Relaxed structures from a DFT study of an O vacancy in a stack of amorphous HfO2 between Pt(111) electrodes

They can include metastable forms and reference structures, such as a clean host or a free molecule. Learned potentials proposed many of the starting structures, and made any amorphous part.

A periodic cell (Hf46O91Pt75), relaxed in r2SCAN:
212
Lattice="10.0476 0 0 0.3865 10.0402 0 -0.5314 -0.224 28.2501" pbc="T T T"
Pt 1.949 0.609 0.025
Pt 9.004 7.272 0.028
Pt 4.237 8.513 0.011
Pt 7.042 9.287 0.037
Pt 7.443 1.914 0.1
Pt 2.709 3.191 0.055
Pt 5.438 3.807 0.143
Pt 6.214 6.461 0.107
Pt 9.742 9.924 0.063
Pt 4.585 1.216 0.152
Pt 3.495 5.838 0.169
Pt 9.731 4.161 2.173
Pt 6.222 0.818 2.347
Pt 7.027 3.512 2.314
Pt 7.774 6.159 2.281
Pt 5.824 8.159 2.279
Pt 8.522 8.831 2.316
Pt 3.461 0.108 2.381
Pt 8.964 1.459 2.353
Pt 1.532 2.137 2.367
Pt 4.228 2.811 2.422
Pt 2.327 4.819 2.391
Pt 5.029 5.484 2.426
Pt 0.435 6.811 2.351
Pt 3.1 7.519 2.358
Pt 1.18 9.466 2.39
Pt 5.857 2.375 4.541
Pt 8.569 3.083 4.527
Pt 5.453 9.704 4.537
Pt 7.798 0.348 4.593
Pt 0.426 1.078 4.646
Pt 3.106 1.723 4.629
Pt 1.156 3.808 4.604
Pt 6.626 5.066 4.562
Pt 9.309 5.74 4.609
Pt 4.652 7.085 4.627
Pt 7.381 7.709 4.581
Pt 3.858 4.435 4.651
Pt 1.923 6.449 4.708
Pt 10.063 8.398 4.669
Pt 2.687 9.067 4.686
Pt 4.731 1.233 6.743
Pt 7.434 1.943 6.784
Pt 2.72 3.346 6.842
Pt 5.489 3.923 6.754
Pt 8.169 4.662 6.85
Pt 6.227 6.619 6.846
Pt 7.059 9.298 6.822
Pt 9.341 -0.021 6.937
Pt 1.972 0.645 6.888
Pt 0.026 2.692 6.89
Pt 3.512 6.012 6.934
Pt 8.937 7.344 6.92
Pt 4.312 8.653 6.862
Pt 0.789 5.343 7.042
Pt 1.542 8.016 7.087
Pt 4.337 2.779 8.965
Pt 3.602 0.226 9.117
Pt 6.269 0.829 9.098
Pt 1.638 2.279 9.139
Pt 7.056 3.454 9.093
Pt 5.201 5.452 9.071
Pt 8.927 1.538 9.241
Pt 2.372 4.945 9.207
Pt 7.795 6.278 9.183
Pt 3.181 7.649 9.214
Pt 5.905 8.242 9.158
Pt 9.671 4.214 9.305
Pt 1.24 9.713 9.327
Pt 0.384 6.962 9.386
Pt 8.552 8.936 9.385
O 5.3 4.734 11.085
O 2.822 5.04 11.214
O 3.244 7.829 11.288
O 0.952 0.135 11.399
O 9.291 4.273 11.353
Hf 3.864 3.146 11.518
O 9.994 6.815 11.511
Hf 4.868 6.71 11.618
Hf 7.201 4.106 11.835
Hf 8.991 0.825 11.851
O 3.748 1.021 11.943
Hf 1.389 8.194 12.041
Hf 7.95 7.976 12.114
O 5.86 8.387 12.075
O 7.166 0 12.202
Hf 0.994 4.925 12.22
O 7.015 6.116 12.324
O 7.979 2.394 12.572
O 5.466 2.949 12.732
O 2.188 3.145 12.655
O 9.652 8.992 12.96
Hf 5.283 0.205 13.11
O 0.136 1.679 13.285
O 1.841 6.525 13.288
Hf 2.097 1.157 13.35
O 4.661 6.423 13.588
O 2.2 9.077 13.697
O 7.269 4.247 14.03
O 0.098 4.479 13.994
O 7.781 7.732 14.153
O 3.991 1.55 14.364
Hf 8.854 2.806 14.428
O 4.66 9.093 14.489
Hf 6.539 6.113 14.61
Hf 3.238 7.51 14.602
O 6.41 0.899 14.736
Hf 5.582 2.872 14.836
Hf 9.388 8.844 15.129
O 8.93 0.929 15.371
O 1.847 1.226 15.371
O 0.328 7.166 15.495
O 5.079 4.604 15.595
Hf 0.808 5.332 15.748
O 2.729 5.787 15.809
Hf 3.716 0.243 16.139
O 7.34 2.899 16.136
O 5.429 7.027 16.126
O 9.836 3.389 16.194
O 7.747 5.998 16.31
O 3.124 8.371 16.446
O 8.007 8.897 16.565
O 4.927 1.92 16.672
Hf 7.035 0.841 16.802
O 0.528 9.365 16.781
Hf 0.46 1.393 16.88
Hf 4.257 5.667 17.215
Hf 8.265 4.391 17.397
O 5.742 9.544 17.388
Hf 6.779 7.65 17.613
O 2.186 0.471 17.72
O 0.258 5.245 17.733
O 8.742 1.282 17.909
Hf 1.776 8.421 17.982
O 3.303 4.045 18.141
O 6.066 4.426 18.107
Hf 4.864 2.778 18.513
O 1.003 2.673 18.559
O 2.56 6.492 18.55
O 5.113 6.891 18.716
O 6.574 1.582 18.856
O 7.819 6.201 18.925
O 8.356 3.743 19.258
Hf 1.53 4.57 19.276
O 4.124 1.1 19.356
O 7.422 8.625 19.424
Hf 2.147 1.289 19.649
O 0.35 7.967 19.558
O 2.795 8.917 19.677
O 0.255 0.499 19.908
Hf 8.628 1.81 19.898
Hf 5.799 0.093 20.119
Hf 6.672 4.744 20.152
Hf 3.764 7.147 20.258
O 5.035 3.571 20.387
Hf 8.72 7.318 20.407
O 2.392 3.013 20.713
O 0.196 5.379 20.852
O 2.729 5.423 20.909
O 7.473 0.754 21.174
O 5.07 8.61 21.195
Hf 1.244 9.05 21.207
O 5.168 5.91 21.291
O -0.212 2.606 21.377
O 7.385 3.296 21.437
O 2.299 0.527 21.642
O 7.735 5.846 21.588
O 5.082 1.145 21.74
Hf 3.838 3.912 22.016
O 2.617 7.701 22.03
O 7.724 8.342 22.125
O 0.061 7.699 22.163
Hf 9.015 4.252 22.34
Hf 1.405 6.037 22.465
Hf 6.175 7.16 22.473
O -0.003 0.131 22.709
Hf 1.119 1.891 22.748
Hf 3.89 -0.061 22.904
Hf 6.66 1.875 22.859
O 0.959 4.002 23.059
O 2.997 2.54 23.297
O 5.529 3.606 23.276
O 3.028 5.211 23.622
O 9.618 5.877 23.727
Hf 9.043 8.862 23.661
O 8.448 2.954 23.791
O 5.152 8.351 23.793
O 7.714 0.515 24.046
O 5.124 0.943 24.128
O 6.216 6.081 24.137
O 2.474 0.071 24.338
O 0.766 2.187 24.843
Hf 2.219 3.785 24.898
O 8.064 7.705 25.084
Hf 5.892 4.355 25.176
Hf 8.905 1.651 25.329
O 0.145 9.617 25.292
O 6.772 2.424 25.608
Hf 5.762 7.677 25.586
O 4.117 3.28 25.678
Hf 9.173 6.044 25.681
O 0.92 5.022 25.928
Hf 2.058 9.366 25.937
Hf 5.157 1.389 26.024
O 7.778 4.736 25.993
O 3.758 8.232 26.161
O 6.261 9.516 26.291
O 5.232 5.894 26.393
Pt 9.535 2.261 27.975
Pt 7.756 4.348 28.148
Pt 0.393 4.96 28.119
Pt 1.037 7.683 28.143

A periodic cell (Hf46O91Pt75), relaxed in r2SCAN:
212
Lattice="10.0476 0 0 0.3865 10.0402 0 -0.5314 -0.224 28.2501" pbc="T T T"
Pt 5.847 6.448 0.013
Pt 7.171 1.878 0.082
Pt 2.348 3.211 0.068
Pt 0.5 5.236 0.104
Pt 3.097 5.84 0.113
Pt 8.628 7.28 0.07
Pt 1.19 7.897 0.106
Pt 9.391 9.929 0.104
Pt 1.533 0.567 0.22
Pt 5.92 0.783 2.243
Pt 6.735 3.511 2.19
Pt 5.547 8.12 2.194
Pt 3.226 0.112 2.311
Pt 3.993 2.78 2.287
Pt 9.402 4.131 2.346
Pt 4.743 5.435 2.321
Pt 7.472 6.142 2.252
Pt 8.233 8.817 2.348
Pt 8.659 1.448 2.396
Pt 1.252 2.156 2.43
Pt 2.056 4.808 2.433
Pt 10.174 6.812 2.444
Pt 2.845 7.503 2.361
Pt 0.885 9.465 2.48
Pt 5.627 2.347 4.446
Pt 6.396 5.027 4.494
Pt 5.228 9.665 4.461
Pt 7.539 0.303 4.589
Pt 2.919 1.7 4.565
Pt 8.301 3.037 4.572
Pt 3.662 4.386 4.611
Pt 9.075 5.728 4.644
Pt 4.439 7.03 4.562
Pt 7.14 7.669 4.571
Pt 0.197 1.06 4.692
Pt 0.93 3.767 4.662
Pt 1.722 6.416 4.719
Pt 9.845 8.389 4.723
Pt 2.495 9.043 4.666
Pt 4.549 1.195 6.686
Pt 5.309 3.884 6.72
Pt 7.23 1.899 6.766
Pt 2.555 3.287 6.816
Pt 6.036 6.561 6.817
Pt 4.148 8.604 6.803
Pt 6.864 9.248 6.806
Pt 1.809 0.599 6.857
Pt 9.887 2.641 6.925
Pt 7.973 4.62 6.851
Pt 3.347 5.962 6.907
Pt 8.743 7.296 6.932
Pt 9.536 9.97 6.949
Pt 0.616 5.295 7.033
Pt 1.38 7.966 7.065
Pt 4.189 2.731 8.952
Pt 3.46 0.165 9.057
Pt 6.116 0.78 9.077
Pt 1.502 2.22 9.112
Pt 6.884 3.401 9.096
Pt 5.057 5.422 9.085
Pt 5.766 8.197 9.124
Pt 8.756 1.479 9.225
Pt 2.245 4.882 9.168
Pt 7.633 6.216 9.196
Pt 3.071 7.571 9.168
Pt 9.519 4.15 9.271
Pt 1.095 9.649 9.263
Pt 0.236 6.894 9.352
Pt 8.397 8.871 9.382
O 2.747 4.94 11.141
O 5.234 4.735 11.152
O 3.235 7.771 11.228
O 0.887 0.104 11.28
O 9.214 4.244 11.305
Hf 3.843 3.1 11.514
O 9.875 6.796 11.457
Hf 8.968 0.771 11.831
Hf 7.15 4.06 11.834
Hf 4.821 6.674 11.791
Hf 1.335 8.161 11.887
O 3.724 0.971 11.956
Hf 0.938 4.874 12.143
Hf 7.939 7.929 12.149
O 5.85 8.346 12.132
O 7.146 -0.044 12.239
O 6.986 6.072 12.435
O 8.004 2.35 12.541
O 2.17 3.105 12.648
O 5.478 2.837 12.693
O 9.649 8.959 12.919
Hf 5.265 0.178 13.123
O 1.77 6.494 13.12
O 0.155 1.597 13.266
Hf 2.129 1.118 13.356
O 2.124 9.072 13.544
O 4.529 6.475 13.71
O 0.031 4.495 13.903
O 7.24 4.121 13.962
O 7.923 7.675 14.215
O 4.019 1.601 14.387
Hf 8.911 2.778 14.38
O 4.524 9.099 14.479
Hf 2.967 7.505 14.552
Hf 6.83 5.994 14.733
O 6.34 0.769 14.815
Hf 5.618 2.883 14.832
Hf 9.47 8.852 15.134
O 8.971 0.869 15.382
O 1.931 1.042 15.356
O 0.701 7.349 15.376
O 5.188 4.64 15.631
Hf 0.632 5.37 15.705
O 2.636 5.678 15.724
O 7.433 2.808 16.001
O 0.053 3.248 16.039
O 8.413 5.508 15.992
Hf 3.871 0.245 16.135
O 5.923 6.924 16.267
O 3.327 8.078 16.535
O 8.136 8.877 16.644
O 5.035 1.95 16.69
Hf 7.145 0.85 16.777
Hf 0.64 1.368 16.875
O 0.577 9.389 16.895
Hf 4.201 5.942 17.035
O 5.847 9.58 17.439
Hf 8.565 4 17.462
O 2.387 0.384 17.682
O 0.406 5.133 17.714
O 8.883 1.783 17.844
Hf 6.858 7.801 17.836
Hf 1.886 8.438 18.034
O 3.617 4.288 18.1
O 6.573 4.275 18.139
O 1.353 2.69 18.405
Hf 5.068 2.933 18.482
O 2.606 6.536 18.618
O 5.165 6.949 18.686
O 6.775 1.577 18.853
O 7.939 6.37 19.005
O 4.31 1.227 19.325
Hf 1.785 4.606 19.25
O 8.759 3.857 19.468
Hf 2.33 1.332 19.604
O 0.472 7.993 19.623
O 7.569 8.766 19.595
O 0.376 0.5 19.749
O 2.941 8.963 19.695
Hf 8.822 1.838 19.979
Hf 5.951 0.266 20.195
Hf 6.949 4.818 20.16
O 5.293 3.708 20.346
Hf 3.932 7.2 20.288
O 2.709 3.109 20.513
Hf 8.836 7.415 20.528
O 0.5 5.399 20.884
O 2.984 5.465 20.942
O 5.213 8.792 21.224
Hf 1.386 9.084 21.2
O 7.654 0.805 21.282
O 0.146 2.551 21.32
O 5.446 6.082 21.253
O 7.608 3.302 21.487
O 2.377 0.646 21.576
O 7.97 5.885 21.631
O 5.255 1.407 21.75
Hf 4.056 3.901 21.959
O 2.751 7.751 21.999
Hf 9.314 4.242 22.188
O 0.236 7.707 22.246
O 7.869 8.385 22.352
Hf 1.643 6.053 22.506
Hf 6.273 7.282 22.596
O 0.131 0.155 22.696
Hf 4.008 0.122 22.809
Hf 1.277 1.887 22.922
Hf 6.865 1.96 22.98
O 1.312 3.989 23.035
O 3.252 2.503 23.231
O 5.783 3.773 23.282
O 3.409 5.238 23.538
O 9.712 5.629 23.647
O 8.967 2.796 23.677
O 4.935 8.383 23.718
Hf 9.305 8.967 23.744
O 2.458 0.221 24.089
O 5.289 0.923 24.114
O 7.831 0.528 24.207
O 6.378 6.414 24.371
Hf 2.569 3.889 24.873
O 1.166 2.263 25.115
Hf 6.061 4.518 25.17
O 6.934 2.536 25.319
O 9.232 7.728 25.274
O -0.073 0.008 25.398
Hf 8.986 1.805 25.41
O 1.489 5.327 25.646
Hf 9.593 5.878 25.609
Hf 5.054 7.734 25.599
O 4.384 3.255 25.733
Hf 1.813 0.185 25.917
Hf 5.407 1.376 26.008
O 7.909 4.796 26.001
O 3.203 8.434 26.058
O 6.113 9.324 26.179
O 4.879 5.837 26.281
Pt 3.663 0.958 28.103
Pt 9.233 2.329 28.095
Pt 7.388 4.359 28.117
Pt 4.518 3.52 28.204
Pt 3.313 8.312 28.21
Pt 6.13 9.039 28.231

A periodic cell (Hf46O91Pt75), relaxed in r2SCAN:
212
Lattice="10.0476 0 0 0.3865 10.0402 0 -0.5314 -0.224 28.2501" pbc="T T T"
Pt 2.339 3.268 0.043
Pt 5.027 3.813 0.021
Pt 7.882 4.643 0.04
Pt 5.802 6.521 0.05
Pt 6.64 9.322 -0.002
Pt 7.142 1.942 0.098
Pt 0.49 5.275 0.136
Pt 3.079 5.891 0.137
Pt 8.611 7.344 0.141
Pt 1.18 7.948 0.141
Pt 9.372 9.988 0.107
Pt 1.518 0.626 0.213
Pt 5.546 8.165 2.215
Pt 3.21 0.145 2.309
Pt 5.903 0.824 2.265
Pt 3.972 2.806 2.315
Pt 6.709 3.524 2.271
Pt 7.459 6.183 2.329
Pt 8.651 1.491 2.404
Pt 1.248 2.195 2.429
Pt 9.396 4.158 2.384
Pt 2.062 4.839 2.449
Pt 4.746 5.471 2.36
Pt 2.841 7.537 2.383
Pt 8.228 8.869 2.376
Pt 10.17 6.839 2.475
Pt 0.877 9.504 2.487
Pt 5.605 2.357 4.497
Pt 5.212 9.693 4.478
Pt 7.53 0.337 4.605
Pt 2.903 1.722 4.58
Pt 8.292 3.06 4.604
Pt 3.663 4.412 4.638
Pt 6.392 5.052 4.552
Pt 4.437 7.06 4.58
Pt 7.136 7.706 4.604
Pt 0.189 1.087 4.695
Pt 0.932 3.793 4.671
Pt 9.076 5.755 4.681
Pt 1.721 6.444 4.738
Pt 9.84 8.42 4.74
Pt 2.486 9.071 4.679
Pt 4.531 1.209 6.715
Pt 7.223 1.919 6.792
Pt 2.548 3.307 6.835
Pt 5.301 3.903 6.753
Pt 6.032 6.587 6.846
Pt 4.136 8.623 6.819
Pt 6.856 9.274 6.826
Pt 1.797 0.62 6.87
Pt 9.884 2.662 6.928
Pt 7.97 4.643 6.883
Pt 3.343 5.983 6.926
Pt 9.144 -0.048 6.96
Pt 0.616 5.315 7.05
Pt 8.739 7.321 6.955
Pt 1.373 7.986 7.079
Pt 4.179 2.746 8.969
Pt 3.455 0.182 9.078
Pt 6.113 0.797 9.101
Pt 1.489 2.238 9.128
Pt 6.878 3.415 9.112
Pt 5.054 5.439 9.105
Pt 5.76 8.214 9.141
Pt 8.756 1.497 9.231
Pt 2.242 4.897 9.19
Pt 7.627 6.237 9.223
Pt 3.066 7.586 9.183
Pt 9.512 4.169 9.282
Pt 1.094 9.662 9.273
Pt 0.232 6.909 9.365
Pt 8.394 8.888 9.39
O 5.236 4.734 11.162
O 2.76 4.955 11.163
O 3.232 7.785 11.241
O 0.892 0.107 11.288
O 9.214 4.242 11.315
Hf 3.844 3.104 11.525
O 9.864 6.796 11.463
Hf 8.965 0.766 11.827
Hf 7.152 4.056 11.839
Hf 4.809 6.67 11.799
Hf 1.326 8.16 11.888
O 3.722 0.968 11.952
Hf 0.941 4.87 12.148
Hf 7.935 7.922 12.146
O 5.846 8.338 12.136
O 7.141 -0.05 12.23
O 6.981 6.066 12.449
O 8.004 2.342 12.539
O 2.163 3.101 12.647
O 5.482 2.83 12.693
O 9.644 8.959 12.914
Hf 5.263 0.174 13.118
O 1.758 6.496 13.121
O 0.156 1.59 13.263
Hf 2.128 1.11 13.352
O 2.104 9.071 13.554
O 4.509 6.47 13.711
O 0.035 4.485 13.905
O 7.25 4.107 13.963
O 7.938 7.666 14.211
O 4.018 1.601 14.382
Hf 8.917 2.767 14.376
O 4.513 9.101 14.472
Hf 2.955 7.504 14.552
Hf 6.848 5.983 14.729
O 6.344 0.764 14.805
Hf 5.624 2.873 14.827
Hf 9.482 8.844 15.123
O 8.98 0.859 15.379
O 1.933 1.034 15.355
O 0.706 7.337 15.38
O 5.198 4.635 15.617
Hf 0.636 5.358 15.707
O 2.638 5.668 15.714
O 7.44 2.795 15.997
O 0.059 3.232 16.038
O 8.424 5.498 15.989
Hf 3.869 0.244 16.131
O 5.927 6.926 16.239
O 3.324 8.071 16.534
O 8.143 8.875 16.629
O 5.04 1.945 16.683
Hf 7.147 0.843 16.771
Hf 0.641 1.349 16.874
O 0.577 9.369 16.899
Hf 4.207 5.928 17.009
O 5.849 9.575 17.418
Hf 8.572 3.976 17.451
O 2.385 0.37 17.684
O 0.418 5.115 17.713
O 8.886 1.756 17.845
Hf 6.864 7.803 17.807
Hf 1.893 8.426 18.036
O 3.622 4.277 18.076
O 6.582 4.272 18.123
O 1.34 2.664 18.414
Hf 5.067 2.93 18.476
O 2.618 6.525 18.62
O 5.174 6.951 18.637
O 6.773 1.572 18.843
O 7.951 6.373 18.981
Hf 1.795 4.576 19.25
O 4.302 1.22 19.313
O 8.766 3.828 19.447
Hf 2.311 1.305 19.617
O 7.547 8.764 19.581
O 0.494 7.94 19.666
O 2.954 8.948 19.693
O 0.368 0.44 19.755
Hf 8.839 1.815 19.985
Hf 6.993 4.801 20.143
Hf 5.938 0.281 20.188
Hf 3.983 7.195 20.241
O 5.332 3.717 20.326
O 2.742 3.084 20.493
Hf 8.822 7.406 20.502
O 0.579 5.313 20.898
O 3.104 5.425 20.911
O 5.551 6.154 21.183
O 5.224 8.833 21.237
Hf 1.409 9.008 21.225
O 7.63 0.784 21.283
O 0.187 2.529 21.287
O 7.647 3.266 21.492
O 2.337 0.62 21.585
O 8.059 5.855 21.587
O 5.216 1.47 21.747
Hf 4.122 3.764 21.965
O 2.839 7.73 21.974
Hf 9.287 4.23 22.247
O 7.923 8.343 22.318
Hf 1.823 5.987 22.416
O 0.319 7.528 22.361
Hf 6.262 7.341 22.58
O 0.108 0.049 22.67
Hf 3.977 0.154 22.819
Hf 1.151 1.837 22.942
Hf 6.9 1.912 22.987
O 1.178 4.076 23.129
O 3.129 2.494 23.237
O 5.809 3.722 23.236
O 3.461 5.136 23.497
O 9.086 2.451 23.555
O 4.944 8.437 23.727
Hf 9.314 8.878 23.773
O 8.849 5.013 24.019
O 2.418 0.185 24.084
O 5.268 0.967 24.113
O 7.777 0.402 24.27
O 6.301 6.437 24.339
Hf 2.511 3.871 24.871
Hf 6.059 4.543 25.124
O 1.141 2.223 25.157
O 9.174 7.575 25.22
O 7.005 2.568 25.26
O -0.063 -0.095 25.395
Hf 8.989 1.696 25.409
O 1.371 5.38 25.421
Hf 5.076 7.752 25.608
O 4.405 3.288 25.681
Hf 9.456 5.749 25.708
Hf 1.823 0.147 25.928
Hf 5.432 1.434 26.002
O 3.216 8.416 26.069
O 6.09 9.373 26.198
O 7.648 4.899 26.33
O 4.903 5.862 26.307
Pt 3.658 1.02 28.095
Pt 9.215 2.378 28.083
Pt 3.301 8.366 28.226

A periodic cell (Hf46O91Pt75), relaxed in r2SCAN:
212
Lattice="10.0476 0 0 0.3865 10.0402 0 -0.5314 -0.224 28.2501" pbc="T T T"
Pt 7.285 1.95 0.011
Pt 5.322 3.994 0.081
Pt 3.399 6 0.101
Pt 6.059 6.645 0.051
Pt 4.129 8.684 0.06
Pt 4.491 1.294 0.155
Pt 0.34 6.851 2.137
Pt 8.459 8.89 2.109
Pt 8.85 1.496 2.237
Pt 9.632 4.181 2.236
Pt 7.716 6.232 2.177
Pt 6.127 0.84 2.303
Pt 1.493 2.172 2.308
Pt 6.926 3.527 2.293
Pt 2.242 4.875 2.335
Pt 5.725 8.213 2.336
Pt 1.108 9.556 2.28
Pt 3.361 0.183 2.417
Pt 4.163 2.882 2.386
Pt 4.958 5.554 2.395
Pt 3.003 7.558 2.442
Pt 7.741 0.341 4.505
Pt 5.796 2.391 4.519
Pt 8.506 3.064 4.52
Pt 6.597 5.099 4.519
Pt 9.265 5.767 4.486
Pt 7.351 7.734 4.513
Pt 10.006 8.411 4.526
Pt 0.355 1.086 4.561
Pt 3.035 1.776 4.625
Pt 1.114 3.82 4.578
Pt 3.819 4.483 4.614
Pt 4.595 7.112 4.645
Pt 5.391 9.733 4.551
Pt 1.849 6.463 4.716
Pt 2.606 9.097 4.699
Pt 4.701 1.249 6.726
Pt 5.47 3.952 6.731
Pt 7.404 1.953 6.754
Pt 2.702 3.371 6.813
Pt 8.149 4.68 6.808
Pt 6.21 6.638 6.827
Pt 8.921 7.353 6.822
Pt 7.034 9.306 6.795
Pt 9.308 -0.022 6.872
Pt 1.933 0.654 6.87
Pt 0.005 2.681 6.853
Pt 3.493 6.03 6.938
Pt 4.282 8.667 6.883
Pt 0.752 5.346 6.994
Pt 1.508 8.025 7.089
Pt 4.341 2.795 8.942
Pt 3.622 0.227 9.11
Pt 6.29 0.842 9.071
Pt 1.626 2.273 9.112
Pt 7.061 3.464 9.088
Pt 5.216 5.472 9.084
Pt 8.939 1.537 9.229
Pt 2.378 4.929 9.168
Pt 7.817 6.298 9.155
Pt 3.229 7.632 9.232
Pt 5.939 8.252 9.158
Pt 9.67 4.237 9.256
Pt 1.27 9.701 9.313
Pt 0.416 6.98 9.367
Pt 8.581 8.941 9.395
O 5.289 4.71 11.165
O 2.793 4.975 11.182
O 9.29 4.247 11.328
O 3.274 7.789 11.326
O 0.987 0.139 11.45
Hf 3.871 3.105 11.483
O 9.979 6.789 11.528
Hf 4.897 6.688 11.67
Hf 9.004 0.803 11.829
Hf 7.214 4.056 11.799
O 3.735 0.953 11.909
Hf 1.393 8.163 12.001
Hf 7.99 7.944 12.086
O 5.901 8.36 12.084
O 7.193 -0.021 12.219
Hf 0.985 4.883 12.188
O 7.069 6.069 12.382
O 8.023 2.376 12.571
O 2.167 3.08 12.604
O 5.484 2.776 12.69
O 9.671 8.966 12.96
Hf 5.302 0.196 13.07
Hf 2.072 1.107 13.25
O 1.865 6.471 13.245
O 0.117 1.619 13.342
O 4.717 6.437 13.675
O 2.204 9.035 13.688
O 7.183 4.136 14.007
O 0.102 4.419 13.994
O 7.818 7.719 14.167
O 3.961 1.556 14.33
Hf 8.855 2.786 14.442
O 4.671 9.092 14.483
Hf 6.697 6.063 14.622
Hf 3.187 7.459 14.568
O 6.402 0.856 14.774
Hf 5.587 2.823 14.811
Hf 9.41 8.827 15.115
O 8.918 0.898 15.438
O 1.853 1.144 15.356
O 0.456 7.22 15.397
O 5.016 4.509 15.641
Hf 0.696 5.348 15.75
O 2.684 5.785 15.865
Hf 3.606 0.298 16.006
O 8.233 5.647 15.964
O 7.347 2.84 16.185
O -0.166 3.299 16.236
O 5.734 6.874 16.324
O 3.303 8.324 16.447
O 8.011 8.841 16.597
O 4.935 1.761 16.696
Hf 7.08 0.814 16.835
O 0.622 9.315 16.753
Hf 0.475 1.352 16.888
Hf 4.283 5.646 17.212
Hf 8.296 4.322 17.44
O 2.209 0.448 17.756
O 0.339 5.195 17.79
Hf 6.822 7.735 17.813
O 5.916 9.521 17.924
O 8.818 1.136 17.997
Hf 1.931 8.421 17.972
O 3.32 4.01 18.123
O 6.117 4.407 18.074
Hf 4.928 2.777 18.485
O 1.009 2.591 18.631
O 2.709 6.517 18.605
O 7.942 6.165 18.684
O 6.642 1.653 18.872
O 5.281 6.662 18.997
Hf 1.6 4.513 19.269
O 4.163 1.179 19.416
O 8.32 3.778 19.39
O 0.47 8.142 19.391
Hf 2.218 1.216 19.708
O 7.558 8.52 19.703
O 2.856 8.943 19.763
Hf 8.617 1.842 19.897
Hf 5.833 0.056 20.081
Hf 6.49 4.979 20.117
Hf 9.02 7.155 20.175
O 4.913 3.697 20.334
O 0.305 0.677 20.369
Hf 3.808 7.121 20.413
O 2.243 2.96 20.836
O 0.18 5.374 20.777
O 2.69 5.404 20.944
O 7.447 0.805 21.16
O 5.197 8.638 21.302
Hf 1.264 9.042 21.355
O 7.683 6.137 21.458
O 9.481 2.615 21.619
O 7.138 3.605 21.573
O 5.1 5.9 21.596
O 5.077 1.193 21.745
O 2.448 0.499 21.751
O -0.047 7.711 21.895
Hf 3.798 3.945 22.089
O 2.601 7.676 22.075
Hf 8.881 4.433 22.276
Hf 1.329 6.087 22.52
Hf 1.072 1.947 22.593
Hf 6.668 1.984 22.749
Hf 6.311 7.145 22.812
Hf 4.028 -0.114 22.898
O 0.838 4.034 23.059
O 0.553 -0.018 23.246
O 2.878 2.559 23.351
O 7.499 8.578 23.39
O 5.375 3.562 23.466
O 9.555 6.014 23.567
O 2.9 5.196 23.654
O 4.774 8.083 23.81
O 7.99 1.121 24.011
O 8.317 3.644 24.037
O 5.485 0.72 24.107
O 6.764 5.879 24.272
O 0.683 2.074 24.801
O 3.075 0.167 24.9
Hf 2.005 3.779 24.906
Hf 7.604 9.481 25.109
Hf 0.976 -0.147 25.24
O 2.011 8.028 25.207
Hf 5.562 4.492 25.285
Hf 8.684 5.723 25.308
Hf 8.641 2.329 25.541
O 3.917 3.17 25.655
Hf 3.954 7.93 25.68
O 0.381 4.715 25.842
O 4.493 6.047 25.768
Hf 4.587 1.24 25.91
O 8.335 7.608 25.898
O 9.054 0.112 25.959
O 6.656 1.633 26.14
O 5.775 9.173 26.127
O 7.45 4.208 26.186
Pt 1.403 0.439 28.01
Pt 8.348 7.217 28.006
Pt 8.827 -0.185 28.118
Pt 0.234 5.091 28.067
Pt 9.522 2.434 28.167
Pt 2.108 3.093 28.24
Pt 7.524 4.466 28.242
Pt 1.021 7.793 28.247
Pt 6.303 9.069 28.209
